Relaxed structures from a DFT study of one Ga atom on free-standing pristine monolayer 1H-WSe2

They can include metastable forms and reference structures, such as a clean host or a free molecule. Learned potentials proposed many of the starting structures, and made any amorphous part.

A slab (GaSe54W27, net moment 1 μB), relaxed in r2SCAN+rVV10:
82
Lattice="14.8463 8.5715 0 -14.8463 8.5715 0 0 0 17" pbc="T T F"
Se 1.655 0.957 5.876
Se -6.604 3.811 5.874
Se -3.304 3.803 5.881
Se 0.002 3.803 5.88
Se 3.302 3.811 5.874
Se 6.603 3.813 5.873
Se -11.552 6.673 5.881
Se -8.251 6.669 5.868
Se -4.951 6.665 5.868
Se -1.651 6.66 5.872
Se 1.649 6.665 5.868
Se 4.949 6.668 5.868
Se 8.251 6.673 5.881
Se 11.551 6.67 5.92
Se -9.895 9.527 5.874
Se -6.597 9.525 5.868
Se -3.299 9.52 5.873
Se -0.002 9.52 5.874
Se 3.296 9.525 5.868
Se 6.594 9.527 5.874
Se 9.89 9.528 5.875
Se 13.196 9.519 5.92
Se -4.943 12.382 5.881
Se -1.651 12.374 5.875
Se 1.641 12.382 5.881
Se 4.941 12.385 5.873
Se -0.006 15.241 5.92
W 3.304 1.908 7.543
W -8.254 4.767 7.534
W -4.954 4.766 7.537
W -1.651 4.759 7.542
W 1.653 4.766 7.537
W 4.952 4.767 7.534
W 8.249 4.764 7.542
W -9.893 7.621 7.537
W -6.6 7.62 7.532
W -3.302 7.613 7.534
W 0 7.613 7.534
W 3.298 7.619 7.532
W 6.592 7.621 7.537
W -8.243 10.479 7.534
W -4.951 10.471 7.537
W -1.651 10.47 7.542
W 1.65 10.471 7.537
W 4.941 10.479 7.534
W 8.241 10.48 7.543
W 3.295 13.335 7.542
W 0.034 1.909 7.553
W -13.177 7.648 7.553
W 9.875 7.648 7.553
W 13.196 7.619 7.584
W 11.511 10.481 7.553
W -3.286 13.302 7.553
W -0.016 13.302 7.553
Se -1.65 1.01 9.215
Se 1.675 0.968 9.228
Se -6.608 3.819 9.2
Se -3.311 3.824 9.206
Se 0.009 3.824 9.206
Se 3.307 3.819 9.2
Se 6.597 3.81 9.2
Se 11.496 6.639 9.215
Se -11.531 6.669 9.206
Se -8.245 6.669 9.199
Se -4.953 6.67 9.199
Se -1.651 6.667 9.2
Se 1.652 6.669 9.199
Se 4.944 6.668 9.199
Se 8.229 6.669 9.206
Se -9.886 9.527 9.2
Se -6.6 9.521 9.199
Se -3.304 9.512 9.2
Se 0.002 9.512 9.2
Se 3.298 9.52 9.199
Se 6.585 9.527 9.2
Se 9.87 9.54 9.228
Se -4.957 12.365 9.206
Se -1.651 12.351 9.227
Se 1.655 12.365 9.206
Se 4.948 12.381 9.2
Se 0.048 15.21 9.216
Ga 13.194 7.62 11.132

A slab (GaSe54W27, net moment 1 μB), relaxed in r2SCAN+rVV10:
82
Lattice="14.8463 8.5715 0 -14.8463 8.5715 0 0 0 17" pbc="T T F"
Se 0.019 3.804 5.75
Se 0.019 15.225 5.73
Se -1.629 0.948 5.778
Se -6.581 3.808 5.755
Se -3.278 3.808 5.76
Se 3.316 3.808 5.76
Se -11.535 6.666 5.761
Se -8.233 6.666 5.757
Se -4.932 6.663 5.756
Se -1.632 6.658 5.761
Se 1.67 6.658 5.761
Se 4.97 6.663 5.756
Se 8.271 6.666 5.757
Se -13.18 9.52 5.778
Se -9.875 9.525 5.753
Se -6.578 9.521 5.755
Se -3.279 9.518 5.756
Se 0.019 9.515 5.756
Se 3.317 9.518 5.756
Se 6.616 9.521 5.755
Se 9.913 9.525 5.753
Se -8.227 12.38 5.755
Se -4.928 12.378 5.754
Se -1.628 12.376 5.758
Se 1.666 12.376 5.758
Se 4.966 12.378 5.754
Se -3.274 15.237 5.761
W -3.301 1.91 7.424
W 0.019 1.93 7.437
W -8.232 4.759 7.421
W -4.933 4.761 7.423
W -1.622 4.752 7.428
W 1.66 4.752 7.428
W 4.971 4.761 7.424
W -9.879 7.626 7.423
W -6.581 7.616 7.422
W -3.284 7.615 7.423
W 0.019 7.614 7.425
W 3.322 7.615 7.423
W 6.619 7.616 7.422
W 9.917 7.626 7.423
W -11.508 10.482 7.424
W -8.226 10.474 7.422
W -4.928 10.474 7.421
W -1.629 10.469 7.422
W 1.667 10.469 7.422
W 4.966 10.474 7.421
W 8.264 10.475 7.422
W -6.576 13.33 7.421
W -3.28 13.327 7.422
W 0.019 13.34 7.423
W 3.318 13.327 7.422
W -1.595 16.159 7.421
W 1.633 16.159 7.421
Se -6.584 3.808 9.089
Se -3.284 3.812 9.094
Se 0.019 3.813 9.118
Se 3.323 3.812 9.094
Se -11.535 6.662 9.083
Se -8.232 6.665 9.087
Se -4.933 6.665 9.089
Se -1.633 6.664 9.091
Se 1.671 6.664 9.091
Se 4.971 6.665 9.09
Se 8.27 6.665 9.087
Se -13.163 9.51 9.095
Se -9.867 9.524 9.094
Se -6.576 9.521 9.087
Se -3.28 9.52 9.088
Se 0.019 9.518 9.09
Se 3.318 9.52 9.088
Se 6.614 9.521 9.087
Se 9.905 9.524 9.094
Se 13.201 9.51 9.094
Se -8.224 12.379 9.089
Se -4.928 12.378 9.088
Se -1.629 12.375 9.087
Se 1.667 12.375 9.087
Se 4.966 12.378 9.088
Se -3.273 15.233 9.083
Se 0.019 15.231 9.125
Ga 0.017 1.231 11.27

A slab (GaSe54W27, net moment 1 μB), relaxed in r2SCAN+rVV10:
82
Lattice="14.8463 8.5715 0 -14.8463 8.5715 0 0 0 17" pbc="T T F"
Se -1.636 0.952 5.568
Se 1.651 0.957 5.605
Se -3.301 3.782 5.622
Se 0.01 3.824 5.59
Se 3.302 3.814 5.628
Se -8.253 6.664 5.645
Se -4.951 6.657 5.64
Se -1.654 6.66 5.638
Se 1.651 6.676 5.632
Se 4.947 6.673 5.633
Se 8.246 6.668 5.633
Se -9.898 9.521 5.635
Se -6.601 9.516 5.644
Se -3.303 9.517 5.639
Se -0.003 9.526 5.639
Se 3.297 9.532 5.644
Se 6.597 9.53 5.638
Se 9.905 9.536 5.608
Se -8.249 12.378 5.633
Se -4.953 12.372 5.634
Se -1.653 12.379 5.635
Se 1.644 12.387 5.639
Se 4.944 12.386 5.645
Se 8.248 12.379 5.643
Se -3.301 15.224 5.591
Se -0.02 15.248 5.621
Se 3.285 15.244 5.644
W -0.021 1.931 7.242
W 13.13 7.656 7.248
W 3.29 1.907 7.288
W -4.938 4.747 7.301
W -1.638 4.73 7.285
W 1.642 4.761 7.287
W 4.949 4.766 7.296
W -13.227 7.643 7.292
W -9.906 7.622 7.306
W -6.599 7.609 7.31
W -3.303 7.611 7.305
W -0.001 7.617 7.3
W 3.299 7.621 7.303
W 6.597 7.624 7.299
W 9.925 7.627 7.279
W 11.592 10.411 7.255
W -8.254 10.476 7.304
W -4.949 10.473 7.305
W -1.655 10.474 7.303
W 1.642 10.484 7.307
W 4.95 10.481 7.309
W 8.263 10.468 7.3
W -6.599 13.33 7.297
W -3.305 13.345 7.293
W -0.012 13.345 7.295
W 3.289 13.339 7.308
W 6.596 13.332 7.31
Se 1.607 0.976 8.947
Se -3.27 3.748 8.942
Se -0.054 15.282 8.94
Se -0.007 3.787 8.958
Se 3.293 3.81 8.955
Se 6.596 3.813 8.965
Se -4.943 6.649 8.973
Se -1.65 6.641 8.957
Se -11.576 6.683 8.964
Se -8.256 6.666 8.975
Se 1.646 6.66 8.963
Se 4.95 6.667 8.966
Se 8.264 6.676 8.951
Se 11.548 6.695 8.962
Se -9.914 9.529 8.966
Se -6.602 9.521 8.971
Se -3.3 9.518 8.971
Se -0.006 9.522 8.969
Se 3.296 9.527 8.971
Se 6.609 9.523 8.969
Se 9.944 9.51 8.954
Se -4.949 12.387 8.964
Se -1.657 12.39 8.962
Se 1.633 12.396 8.971
Se 4.942 12.386 8.975
Se 8.257 12.372 8.968
Ga -1.592 0.949 9.258
Se -1.568 0.953 11.432

A slab (GaSe54W27, net moment 1 μB), relaxed in r2SCAN+rVV10:
82
Lattice="14.8463 8.5715 0 -14.8463 8.5715 0 0 0 17" pbc="T T F"
Se 1.637 6.907 6.735
Se 12.919 9.339 6.731
Se -9.688 9.389 6.729
Se -3.345 3.79 6.831
Se 0.024 4.04 6.804
Se -8.182 6.592 6.821
Se -4.932 6.639 6.835
Se 4.888 6.642 6.835
Se 8.164 6.621 6.833
Se -1.659 6.721 6.831
Se -13.019 9.408 6.834
Se -6.542 9.481 6.827
Se -3.3 9.53 6.823
Se 6.53 9.489 6.821
Se 9.756 9.469 6.815
Se -0.035 9.612 6.825
Se 3.282 9.591 6.827
Se -8.292 12.342 6.835
Se -5 12.346 6.827
Se 8.231 12.334 6.828
Se -1.685 12.407 6.828
Se 1.629 12.418 6.832
Se 4.95 12.368 6.825
Se -3.428 15.156 6.81
Se 3.38 15.186 6.813
Se 3.207 3.738 6.901
Se -0.028 15.273 6.867
Ga -0.918 1.977 8.498
W 1.374 2.675 8.5
W -4.973 4.727 8.5
W 4.914 4.736 8.5
W -1.731 4.827 8.5
W 1.606 5.199 8.5
W -9.791 7.555 8.5
W -6.567 7.578 8.5
W -3.3 7.64 8.5
W 6.526 7.593 8.5
W 9.802 7.57 8.5
W -0.004 7.73 8.5
W 3.272 7.698 8.5
W -11.18 10.191 8.5
W -8.187 10.415 8.5
W 8.157 10.431 8.5
W 11.345 10.43 8.5
W -4.938 10.454 8.5
W -1.683 10.517 8.5
W 1.626 10.528 8.5
W 4.93 10.486 8.5
W -6.653 13.288 8.5
W -3.369 13.299 8.5
W -0.033 13.35 8.5
W 3.316 13.32 8.5
W 6.609 13.287 8.5
W -1.823 16.079 8.5
W 1.753 16.081 8.5
Se 3.207 3.738 10.098
Se -0.028 15.273 10.133
Se -3.345 3.79 10.168
Se 0.024 4.039 10.195
Se -8.182 6.592 10.179
Se -4.931 6.638 10.165
Se 4.888 6.642 10.165
Se 8.164 6.622 10.166
Se -1.659 6.72 10.169
Se -13.02 9.408 10.166
Se -6.543 9.481 10.173
Se -3.3 9.53 10.177
Se 6.531 9.489 10.179
Se 9.756 9.469 10.184
Se -0.035 9.612 10.176
Se 3.282 9.591 10.173
Se -8.292 12.342 10.165
Se -5 12.346 10.173
Se 8.231 12.334 10.172
Se -1.685 12.407 10.171
Se 1.629 12.418 10.168
Se 4.95 12.368 10.175
Se -3.428 15.156 10.189
Se 3.379 15.186 10.187
Se 1.637 6.907 10.265
Se 12.92 9.339 10.268
Se -9.688 9.389 10.271

A slab (GaSe54W27, net moment 1 μB), relaxed in r2SCAN+rVV10:
82
Lattice="14.8463 8.5715 0 -14.8463 8.5715 0 0 0 17" pbc="T T F"
Se 3.288 4.045 6.735
Se -8.036 6.527 6.729
Se -0.275 15.049 6.731
Se 1.675 1.177 6.805
Se -3.28 3.777 6.835
Se 6.54 3.78 6.835
Se -0.008 3.858 6.831
Se -4.891 6.619 6.827
Se 8.182 6.627 6.821
Se 11.408 6.607 6.816
Se -1.648 6.668 6.823
Se 1.616 6.75 6.825
Se 4.934 6.728 6.827
Se -6.64 9.479 6.835
Se -3.348 9.484 6.827
Se -0.033 9.545 6.829
Se 6.602 9.506 6.825
Se 9.883 9.472 6.828
Se 13.153 9.5 6.832
Se 3.281 9.555 6.833
Se -5.03 12.331 6.834
Se -1.776 12.294 6.811
Se 5.031 12.324 6.813
Se 8.316 12.301 6.821
Se 3.479 15.118 6.833
Se -9.988 9.447 6.902
Se 1.624 12.411 6.867
W -0.08 1.965 8.5
W 3.257 2.336 8.5
W -4.915 4.716 8.5
W 8.177 4.731 8.5
W -1.649 4.778 8.5
W 4.924 4.836 8.5
W 1.648 4.867 8.5
W -9.528 7.329 8.5
W -6.536 7.553 8.5
W -3.286 7.592 8.5
W 6.581 7.624 8.5
W 9.808 7.569 8.5
W 12.996 7.568 8.5
W -0.031 7.655 8.5
W 3.278 7.666 8.5
W -11.822 8.384 8.5
W -8.281 10.445 8.5
W -5.001 10.426 8.5
W -1.717 10.437 8.5
W 8.26 10.424 8.5
W 11.524 10.437 8.5
W 1.619 10.488 8.5
W 4.968 10.458 8.5
W -0.171 13.217 8.5
W 3.404 13.22 8.5
W -3.392 13.279 8.5
W 6.707 13.265 8.5
Ga 0.733 16.257 8.501
Se -9.988 9.447 10.098
Se 1.624 12.411 10.133
Se 1.675 1.177 10.195
Se -3.28 3.777 10.165
Se 6.54 3.78 10.165
Se -0.008 3.858 10.169
Se -4.891 6.619 10.173
Se 8.182 6.627 10.179
Se 11.407 6.607 10.185
Se -1.648 6.668 10.177
Se 1.616 6.75 10.176
Se 4.934 6.728 10.173
Se -6.64 9.479 10.165
Se -3.348 9.484 10.173
Se -0.033 9.545 10.172
Se 6.602 9.506 10.175
Se 9.883 9.472 10.172
Se 13.153 9.5 10.169
Se 3.281 9.555 10.168
Se -5.03 12.331 10.166
Se -1.776 12.294 10.189
Se 5.031 12.324 10.187
Se 8.316 12.301 10.179
Se 3.479 15.118 10.167
Se 3.288 4.045 10.265
Se -8.036 6.527 10.271
Se -0.276 15.049 10.269

A slab (GaSe54W27, net moment 1 μB), relaxed in r2SCAN+rVV10:
82
Lattice="14.8463 8.5715 0 -14.8463 8.5715 0 0 0 17" pbc="T T F"
Se -0.001 3.994 6.69
Se -3.428 15.155 6.712
Se 3.426 15.155 6.712
Se -6.566 3.793 6.798
Se -3.27 3.821 6.824
Se 3.268 3.821 6.824
Se 6.563 3.793 6.798
Se -8.214 6.647 6.802
Se 8.212 6.647 6.802
Se -4.937 6.665 6.784
Se -1.658 6.726 6.8
Se 1.656 6.726 6.8
Se 4.935 6.665 6.784
Se -9.909 9.505 6.819
Se -6.615 9.507 6.782
Se -3.315 9.538 6.781
Se 3.313 9.538 6.781
Se 6.613 9.507 6.782
Se 9.906 9.505 6.819
Se -0.001 9.559 6.793
Se -4.994 12.348 6.795
Se 4.992 12.348 6.795
Se -1.675 12.38 6.816
Se 1.672 12.38 6.816
Se -13.189 9.522 6.929
Se 13.186 9.522 6.929
Se -0.001 15.182 6.901
W -3.341 1.928 8.503
W 3.339 1.928 8.503
W -0.001 2.394 8.531
W -4.929 4.777 8.466
W -1.606 4.843 8.485
W 1.604 4.843 8.485
W 4.927 4.777 8.466
W -9.872 7.566 8.482
W -6.575 7.612 8.457
W 6.573 7.612 8.457
W 9.87 7.565 8.482
W -3.317 7.652 8.457
W -0.001 7.673 8.463
W 3.315 7.652 8.457
W -8.25 10.454 8.464
W -4.976 10.452 8.455
W -1.674 10.476 8.462
W 1.671 10.476 8.462
W 4.974 10.452 8.455
W 8.248 10.454 8.464
W -6.636 13.308 8.462
W -3.376 13.318 8.479
W -0.001 13.266 8.495
W 3.374 13.318 8.479
W 6.633 13.308 8.462
W -1.982 15.949 8.524
W 1.98 15.949 8.524
Ga -0.001 0.081 8.822
Se -6.57 3.794 10.127
Se 6.568 3.795 10.127
Se -3.29 3.858 10.143
Se 3.288 3.858 10.143
Se -8.191 6.64 10.129
Se 8.189 6.64 10.129
Se -4.938 6.675 10.133
Se 4.936 6.675 10.133
Se -1.666 6.753 10.133
Se 1.663 6.753 10.133
Se -9.865 9.502 10.144
Se -6.606 9.504 10.132
Se -3.322 9.535 10.132
Se 3.32 9.535 10.132
Se 6.604 9.504 10.132
Se 9.863 9.502 10.144
Se -0.001 9.558 10.129
Se -5.008 12.332 10.132
Se -1.693 12.349 10.139
Se 1.691 12.349 10.139
Se 5.006 12.332 10.132
Se -13.074 9.573 10.228
Se 13.071 9.573 10.228
Se -0.001 15.082 10.205
Se -0.001 4.065 10.31
Se -3.48 15.121 10.277
Se 3.478 15.121 10.277

A slab (GaSe54W27, net moment 1 μB), relaxed in r2SCAN+rVV10:
82
Lattice="14.8463 8.5715 0 -14.8463 8.5715 0 0 0 17" pbc="T T F"
Ga -0.001 1.217 5.728
Se -3.305 3.805 7.907
Se -0.001 3.808 7.884
Se 3.302 3.805 7.907
Se -8.253 6.659 7.915
Se -4.954 6.659 7.912
Se -1.653 6.658 7.91
Se 1.65 6.658 7.91
Se 4.951 6.659 7.912
Se 8.25 6.659 7.915
Se -13.183 9.504 7.907
Se -9.887 9.518 7.908
Se -6.597 9.515 7.914
Se -3.3 9.514 7.914
Se -0.001 9.512 7.912
Se 3.298 9.514 7.914
Se 6.594 9.515 7.914
Se 9.885 9.518 7.908
Se 13.181 9.504 7.907
Se -8.245 12.373 7.913
Se -4.949 12.371 7.914
Se -1.649 12.369 7.915
Se 1.647 12.369 7.915
Se 4.946 12.371 7.914
Se 8.242 12.373 7.913
Se -3.294 15.227 7.919
Se -0.001 15.225 7.877
Se 3.291 15.227 7.919
W -0.001 1.923 9.564
W -1.643 4.746 9.574
W 1.64 4.746 9.574
W -4.953 4.755 9.578
W 4.95 4.755 9.578
W -9.9 7.62 9.578
W -6.601 7.61 9.58
W -3.304 7.608 9.579
W -0.001 7.608 9.577
W 3.302 7.608 9.579
W 6.598 7.61 9.58
W 9.897 7.62 9.578
W -11.529 10.476 9.578
W -8.247 10.468 9.58
W -4.949 10.468 9.581
W -1.649 10.462 9.58
W 1.646 10.462 9.58
W 4.946 10.468 9.581
W 8.244 10.468 9.58
W 11.526 10.476 9.578
W -6.597 13.324 9.58
W -3.3 13.321 9.58
W -0.001 13.334 9.579
W 3.297 13.321 9.58
W 6.594 13.324 9.58
W -1.616 16.153 9.58
W 1.613 16.153 9.58
Se -3.298 3.801 11.242
Se 3.296 3.801 11.242
Se -8.254 6.66 11.244
Se -4.952 6.657 11.246
Se -1.652 6.652 11.241
Se 1.65 6.652 11.241
Se 4.95 6.657 11.246
Se 8.251 6.66 11.244
Se -13.2 9.514 11.223
Se -9.896 9.518 11.248
Se -6.598 9.515 11.247
Se -3.3 9.512 11.246
Se -0.001 9.509 11.247
Se 3.297 9.512 11.246
Se 6.596 9.515 11.247
Se 9.893 9.518 11.248
Se 13.197 9.514 11.223
Se -8.247 12.373 11.246
Se -4.948 12.372 11.248
Se -1.648 12.37 11.244
Se 1.646 12.37 11.244
Se 4.946 12.372 11.248
Se 8.245 12.373 11.246
Se -3.294 15.231 11.24
Se 3.292 15.231 11.241
Se -0.001 3.797 11.252
Se -0.001 15.219 11.272

A slab (GaSe54W27, net moment 1 μB), relaxed in r2SCAN+rVV10:
82
Lattice="14.8463 8.5715 0 -14.8463 8.5715 0 0 0 17" pbc="T T F"
Se -1.659 0.966 5.568
Se 1.657 0.967 5.596
Se -6.6 3.817 5.625
Se -3.303 3.823 5.597
Se 0.003 3.788 5.624
Se 3.304 3.813 5.639
Se 6.608 3.818 5.642
Se -11.543 6.67 5.631
Se -8.242 6.676 5.631
Se -4.945 6.678 5.633
Se -1.644 6.66 5.642
Se 1.651 6.663 5.64
Se 4.953 6.668 5.642
Se 8.262 6.674 5.641
Se 11.575 6.686 5.625
Se -9.888 9.534 5.635
Se -6.59 9.536 5.644
Se -3.292 9.53 5.643
Se 0.002 9.522 5.643
Se 3.298 9.522 5.644
Se 6.595 9.525 5.632
Se 9.887 9.531 5.594
Se -4.937 12.392 5.641
Se -1.645 12.387 5.642
Se 1.65 12.38 5.636
Se 4.949 12.382 5.631
Se -0.006 15.238 5.6
W -3.301 1.906 7.24
W -0.014 1.828 7.251
W 3.291 1.899 7.296
W -1.657 4.732 7.289
W -8.248 4.768 7.294
W -4.942 4.763 7.285
W 1.645 4.751 7.297
W 4.955 4.764 7.306
W 8.26 4.771 7.307
W -13.217 7.64 7.278
W -9.892 7.627 7.296
W -6.594 7.624 7.303
W -3.295 7.619 7.304
W 0.004 7.614 7.308
W 3.3 7.614 7.309
W 6.605 7.626 7.303
W 9.925 7.652 7.288
W 13.257 7.686 7.253
W -8.244 10.485 7.307
W -4.938 10.488 7.31
W -1.643 10.481 7.308
W 1.649 10.479 7.308
W 4.952 10.48 7.302
W 8.256 10.48 7.285
W 3.3 13.335 7.297
W -3.286 13.354 7.3
W 0.006 13.355 7.298
Se -0.017 3.745 8.939
Se -11.559 6.681 8.949
Se 11.597 6.727 8.94
Se 1.62 0.942 8.959
Se -6.592 3.812 8.953
Se -3.296 3.779 8.951
Se 3.295 3.805 8.965
Se 6.607 3.818 8.974
Se -1.647 6.642 8.962
Se -8.247 6.67 8.964
Se -4.943 6.659 8.964
Se 1.646 6.651 8.973
Se 4.958 6.669 8.972
Se 8.276 6.687 8.961
Se -9.902 9.527 8.965
Se -6.592 9.53 8.971
Se -3.291 9.525 8.973
Se 0.003 9.522 8.975
Se 3.303 9.525 8.971
Se 6.612 9.532 8.963
Se 9.929 9.544 8.953
Se -4.932 12.402 8.974
Se -1.642 12.398 8.967
Se 1.65 12.394 8.967
Se 4.952 12.389 8.964
Se -0.001 15.284 8.959
Ga -1.696 0.998 9.258
Se -1.717 1.01 11.432

A slab (GaSe54W27, net moment 1 μB), relaxed in r2SCAN+rVV10:
82
Lattice="14.8463 8.5715 0 -14.8463 8.5715 0 0 0 17" pbc="T T F"
Se -1.627 1.035 5.568
Ga -1.629 1.027 7.742
Se 1.643 0.962 8.04
Se -6.581 3.813 8.041
Se 3.312 3.814 8.042
Se 6.617 3.824 8.032
Se -1.635 6.646 8.035
Se -11.552 6.691 8.045
Se -8.237 6.675 8.033
Se -4.929 6.659 8.03
Se 1.66 6.66 8.031
Se 4.967 6.675 8.033
Se 8.281 6.69 8.047
Se -9.889 9.536 8.037
Se -6.581 9.533 8.029
Se -3.282 9.529 8.024
Se 0.012 9.53 8.024
Se 3.311 9.534 8.029
Se 6.619 9.535 8.037
Se 9.934 9.53 8.039
Se -4.926 12.406 8.029
Se -1.635 12.407 8.031
Se 1.655 12.407 8.028
Se 4.96 12.395 8.031
Se -3.279 3.76 8.057
Se 0.011 3.764 8.055
Se 11.584 6.733 8.051
Se -0.013 15.306 8.054
W -1.633 4.736 9.707
W -8.237 4.771 9.7
W -4.931 4.761 9.708
W 1.662 4.762 9.709
W 4.968 4.772 9.701
W 8.268 4.773 9.699
W -9.882 7.632 9.701
W -6.58 7.624 9.694
W -3.284 7.621 9.692
W 0.014 7.622 9.692
W 3.311 7.625 9.695
W 6.612 7.633 9.702
W -13.203 7.656 9.718
W 9.933 7.655 9.719
W 13.205 7.708 9.745
W -11.537 10.48 9.711
W -8.23 10.489 9.696
W -4.927 10.49 9.69
W -1.635 10.488 9.689
W 1.657 10.491 9.69
W 4.96 10.489 9.696
W 8.268 10.479 9.71
W 3.308 13.345 9.697
W -3.281 13.364 9.699
W 0.01 13.364 9.699
W 0.027 1.866 9.756
W 11.552 10.428 9.755
Se -1.633 0.98 11.432
Se -6.588 3.821 11.368
Se -3.287 3.808 11.385
Se 0.018 3.813 11.388
Se 3.319 3.822 11.37
Se -11.536 6.678 11.364
Se -8.231 6.677 11.364
Se -4.931 6.675 11.362
Se -1.635 6.663 11.355
Se 1.662 6.677 11.363
Se 4.961 6.678 11.365
Se 8.265 6.678 11.365
Se 11.582 6.686 11.386
Se -13.164 9.539 11.411
Se -9.872 9.535 11.368
Se -6.575 9.534 11.355
Se -3.281 9.531 11.354
Se 0.011 9.532 11.354
Se 3.306 9.536 11.355
Se 6.603 9.536 11.367
Se 9.895 9.54 11.411
Se -8.227 12.391 11.365
Se -4.926 12.393 11.361
Se -1.635 12.395 11.356
Se 1.656 12.394 11.36
Se 4.957 12.392 11.363
Se -0.007 15.26 11.383

A slab (GaSe54W27, net moment 1 μB), relaxed in r2SCAN+rVV10:
82
Lattice="14.8463 8.5715 0 -14.8463 8.5715 0 0 0 17" pbc="T T F"
Ga 13.789 7.98 5.73
Se -1.636 0.996 7.905
Se 1.665 0.98 7.875
Se -6.59 3.838 7.911
Se -3.296 3.843 7.906
Se 0.017 3.83 7.917
Se 3.314 3.835 7.913
Se 6.612 3.836 7.91
Se -11.537 6.699 7.917
Se -8.237 6.693 7.911
Se -4.939 6.694 7.912
Se -1.638 6.688 7.913
Se 1.662 6.691 7.911
Se 4.961 6.692 7.912
Se 8.258 6.693 7.908
Se 11.553 6.688 7.881
Se -6.586 9.549 7.912
Se -3.287 9.545 7.91
Se 0.013 9.544 7.911
Se 3.312 9.546 7.912
Se -9.884 9.551 7.913
Se 6.607 9.551 7.91
Se 9.903 9.55 7.905
Se -4.936 12.404 7.908
Se -1.64 12.4 7.905
Se 1.665 12.394 7.906
Se 4.958 12.408 7.913
Se 0.028 15.256 7.905
W -3.305 1.943 9.575
W 0.054 1.913 9.578
W 3.302 1.925 9.577
W -8.238 4.79 9.578
W -4.939 4.789 9.578
W -1.646 4.782 9.576
W 1.664 4.788 9.578
W 4.965 4.787 9.578
W 8.262 4.788 9.575
W -9.883 7.646 9.578
W -6.588 7.645 9.579
W -3.287 7.643 9.578
W 0.013 7.641 9.578
W 3.311 7.643 9.579
W 6.609 7.648 9.576
W 9.919 7.64 9.572
W 13.184 7.63 9.562
W -13.178 7.689 9.578
W -8.234 10.505 9.578
W -4.934 10.499 9.576
W -1.639 10.498 9.576
W 1.661 10.498 9.578
W 4.96 10.502 9.578
W 8.256 10.502 9.576
W 0.014 13.337 9.575
W -3.286 13.369 9.572
W 3.302 13.354 9.576
Se -1.636 0.976 11.221
Se -6.589 3.835 11.244
Se -3.292 3.835 11.246
Se 0.013 3.828 11.238
Se 3.314 3.833 11.242
Se 6.615 3.837 11.244
Se -11.541 6.696 11.238
Se -8.238 6.693 11.246
Se -4.938 6.693 11.245
Se -1.638 6.687 11.242
Se 1.662 6.69 11.246
Se 4.963 6.692 11.243
Se 8.264 6.696 11.239
Se 11.561 6.693 11.25
Se -3.286 9.547 11.244
Se 0.011 9.546 11.244
Se 3.311 9.547 11.245
Se 9.909 9.546 11.24
Se -9.885 9.552 11.242
Se -6.585 9.551 11.243
Se 6.609 9.551 11.244
Se -4.932 12.408 11.239
Se -1.64 12.408 11.24
Se 1.659 12.402 11.246
Se 4.956 12.409 11.242
Se 0.011 15.265 11.221
Se 1.67 0.982 11.27
